Relaxed structures from a DFT study of Au on Pt's site beside a vacancy of Se in free-standing monolayer 1T-PtSe2

They can include metastable forms and reference structures, such as a clean host or a free molecule. Learned potentials proposed many of the starting structures, and made any amorphous part.

A slab (AuPt24Se49, charge -2, net moment 1 μB), relaxed in rev-vdW-DF2:
74
Lattice="18.5935 0 0 -9.2967 16.1024 0 0 0 19" pbc="T T F"
Se 9.297 13.496 8.016
Se 3.912 4.419 8.158
Se 14.686 4.416 8.162
Se 1.836 1.123 8.288
Se 5.568 1.088 8.283
Se 9.297 1.092 8.302
Se 13.025 1.087 8.283
Se 16.756 1.122 8.286
Se 0 4.271 8.305
Se 7.46 4.302 8.311
Se 11.135 4.302 8.311
Se -1.868 7.517 8.297
Se 1.868 7.517 8.297
Se 5.591 7.528 8.319
Se 9.297 7.505 8.323
Se 13.003 7.527 8.319
Se -3.735 10.725 8.313
Se 0 10.735 8.285
Se 3.736 10.725 8.313
Se 7.428 10.71 8.309
Se 11.165 10.711 8.309
Se -5.585 13.943 8.272
Se 5.585 13.942 8.272
Se -1.863 13.959 8.274
Se 1.862 13.958 8.274
Pt 3.704 0.008 9.585
Pt 7.428 0.006 9.605
Pt 11.165 0.006 9.605
Pt 14.889 0.008 9.586
Au -0.001 0.077 9.623
Pt -1.835 3.226 9.576
Pt 1.834 3.226 9.578
Pt 5.567 3.229 9.611
Pt 13.027 3.229 9.611
Pt -3.717 6.439 9.622
Pt 0 6.435 9.606
Pt 3.718 6.439 9.621
Pt 7.435 6.438 9.647
Pt 11.159 6.438 9.647
Pt -1.859 9.661 9.621
Pt 1.859 9.661 9.621
Pt 9.297 9.654 9.634
Pt -3.723 12.888 9.609
Pt 0 12.888 9.604
Pt 3.723 12.888 9.609
Pt 7.443 12.859 9.589
Pt 11.15 12.859 9.589
Pt 9.297 3.217 9.653
Pt -5.576 9.664 9.661
Pt 5.576 9.665 9.662
Se 3.667 2.165 10.895
Se 14.926 2.164 10.896
Se -1.847 5.32 10.901
Se 1.847 5.321 10.9
Se 0 8.593 10.945
Se -1.857 11.82 10.935
Se 1.856 11.82 10.935
Se 9.296 11.813 10.931
Se -7.458 15.029 10.889
Se -3.733 15.038 10.92
Se 0 15.035 10.924
Se 3.732 15.038 10.921
Se 7.457 15.028 10.89
Se 7.408 2.127 10.965
Se 11.186 2.127 10.966
Se 5.565 5.36 10.951
Se 9.297 5.359 10.974
Se 13.028 5.36 10.951
Se -3.679 8.574 10.984
Se 3.679 8.574 10.984
Se 7.435 8.59 10.972
Se 11.158 8.59 10.972
Se -5.569 11.851 10.978
Se 5.568 11.851 10.979

A slab (AuPt63Se127, charge -2, net moment 1 μB), relaxed in r2SCAN+rVV10:
191
Lattice="29.4756 0 0 -14.7378 25.5266 0 0 0 19" pbc="T T F"
Se 14.738 22.932 7.962
Se 3.886 4.378 8.107
Se 25.591 4.377 8.108
Se 1.815 1.109 8.242
Se 5.524 1.077 8.235
Se 23.951 1.076 8.235
Se 27.661 1.109 8.242
Se 0 4.232 8.25
Se -1.855 7.457 8.243
Se 1.855 7.457 8.243
Se -11.055 23.379 8.221
Se -7.369 23.399 8.247
Se 7.368 23.399 8.247
Se 11.055 23.379 8.221
Se 9.221 1.082 8.283
Se 12.898 1.081 8.307
Se 16.577 1.081 8.307
Se 20.255 1.082 8.283
Se 7.399 4.273 8.283
Se 11.066 4.271 8.333
Se 14.738 4.27 8.348
Se 18.409 4.271 8.332
Se 22.076 4.273 8.282
Se 5.558 7.47 8.287
Se 9.231 7.458 8.344
Se 20.245 7.458 8.343
Se 23.918 7.47 8.286
Se -3.706 10.644 8.293
Se 0 10.643 8.263
Se 3.706 10.644 8.294
Se 7.389 10.643 8.34
Se 22.087 10.643 8.34
Se -5.543 13.824 8.318
Se -1.85 13.827 8.28
Se 1.85 13.827 8.28
Se 5.543 13.824 8.318
Se -7.38 17.006 8.318
Se -3.694 17.013 8.283
Se 0 17.017 8.267
Se 3.694 17.013 8.284
Se 7.38 17.005 8.318
Se 11.056 16.995 8.339
Se 14.738 16.98 8.333
Se 18.42 16.996 8.339
Se -9.219 20.183 8.289
Se -5.534 20.203 8.272
Se -1.845 20.21 8.261
Se 1.845 20.21 8.261
Se 5.534 20.203 8.272
Se 9.219 20.183 8.289
Se 12.883 20.165 8.279
Se 16.592 20.165 8.279
Se -3.684 23.409 8.266
Se 0 23.411 8.273
Se 3.684 23.408 8.266
Se 12.903 7.454 8.375
Se 16.573 7.454 8.375
Se 11.065 10.637 8.378
Se 14.738 10.633 8.389
Se 18.411 10.637 8.377
Se 9.223 13.818 8.355
Se 12.899 13.811 8.375
Se 16.577 13.811 8.375
Se 20.252 13.819 8.355
Pt 3.669 0.006 9.53
Pt 25.806 0.006 9.529
Pt -1.825 3.202 9.515
Pt 1.825 3.202 9.515
Pt 0 6.376 9.544
Pt 12.903 22.31 9.533
Pt 16.573 22.31 9.533
Pt 7.356 0.006 9.572
Pt 11.049 0.001 9.609
Pt 14.738 0.001 9.621
Pt 18.427 0.001 9.61
Pt 22.12 0.006 9.572
Au 0 0.069 9.572
Pt 5.517 3.199 9.562
Pt 9.212 3.191 9.632
Pt 20.264 3.191 9.631
Pt 23.959 3.199 9.562
Pt 3.687 6.38 9.565
Pt 7.367 6.382 9.631
Pt 22.109 6.382 9.631
Pt 25.788 6.38 9.564
Pt -5.528 9.577 9.639
Pt -1.842 9.57 9.586
Pt 1.842 9.57 9.587
Pt 5.528 9.577 9.64
Pt -3.683 12.765 9.623
Pt 0 12.763 9.599
Pt 3.683 12.765 9.623
Pt -5.525 15.956 9.633
Pt -1.842 15.956 9.601
Pt 1.842 15.956 9.601
Pt 5.525 15.956 9.633
Pt -11.052 19.14 9.638
Pt -7.369 19.147 9.618
Pt -3.685 19.148 9.596
Pt 0 19.148 9.587
Pt 3.685 19.148 9.596
Pt 7.369 19.147 9.618
Pt 11.052 19.14 9.638
Pt 14.738 19.134 9.612
Pt -9.218 22.34 9.572
Pt -5.532 22.34 9.585
Pt -1.844 22.338 9.591
Pt 1.844 22.338 9.591
Pt 5.532 22.34 9.586
Pt 9.218 22.34 9.572
Pt 12.893 3.189 9.659
Pt 16.583 3.189 9.659
Pt 11.053 6.381 9.68
Pt 14.738 6.379 9.697
Pt 18.423 6.381 9.68
Pt 9.211 9.573 9.684
Pt 12.895 9.571 9.711
Pt 16.58 9.571 9.711
Pt 20.265 9.573 9.683
Pt -7.366 12.764 9.668
Pt 7.366 12.764 9.668
Pt 11.052 12.762 9.701
Pt 14.738 12.76 9.711
Pt 18.424 12.762 9.701
Pt 12.894 15.95 9.679
Pt 16.581 15.95 9.679
Pt -9.209 15.955 9.668
Pt 9.209 15.955 9.668
Se 3.638 2.144 10.835
Se 25.837 2.144 10.836
Se -1.834 5.277 10.836
Se 1.834 5.277 10.836
Se -12.914 24.454 10.831
Se 12.914 24.454 10.831
Se 7.339 2.115 10.919
Se 22.136 2.115 10.918
Se 5.504 5.307 10.907
Se 23.971 5.307 10.907
Se -3.661 8.496 10.928
Se 0 8.504 10.896
Se 3.661 8.496 10.928
Se -1.833 11.696 10.927
Se 1.833 11.696 10.927
Se -3.671 14.898 10.945
Se 0 14.894 10.924
Se 3.67 14.898 10.945
Se -5.515 18.095 10.942
Se -1.838 18.089 10.919
Se 1.838 18.089 10.919
Se 5.515 18.095 10.942
Se -11.05 21.303 10.926
Se -7.372 21.289 10.916
Se -3.687 21.278 10.914
Se 0 21.272 10.913
Se 3.686 21.278 10.914
Se 7.372 21.289 10.916
Se 11.05 21.303 10.926
Se 14.738 21.284 10.882
Se -9.233 24.471 10.875
Se -5.544 24.463 10.91
Se -1.847 24.452 10.932
Se 1.847 24.452 10.932
Se 5.544 24.463 10.911
Se 9.233 24.471 10.875
Se 11.053 2.103 10.97
Se 14.738 2.108 10.974
Se 18.423 2.103 10.97
Se 9.195 5.304 10.972
Se 12.89 5.302 11.007
Se 16.586 5.302 11.007
Se 20.281 5.304 10.972
Se 7.35 8.501 10.977
Se 11.043 8.501 11.021
Se 14.738 8.5 11.036
Se 18.433 8.501 11.021
Se 22.125 8.501 10.976
Se -5.506 11.713 10.98
Se 5.506 11.714 10.98
Se 9.196 11.702 11.014
Se 12.891 11.701 11.038
Se 16.585 11.701 11.038
Se 20.28 11.702 11.013
Se -7.352 14.899 10.984
Se 7.352 14.9 10.985
Se 11.045 14.902 11.012
Se 14.738 14.899 11.019
Se 18.431 14.902 11.011
Se -9.183 18.089 10.983
Se 9.183 18.089 10.983
Se 12.896 18.098 10.967
Se 16.579 18.098 10.967
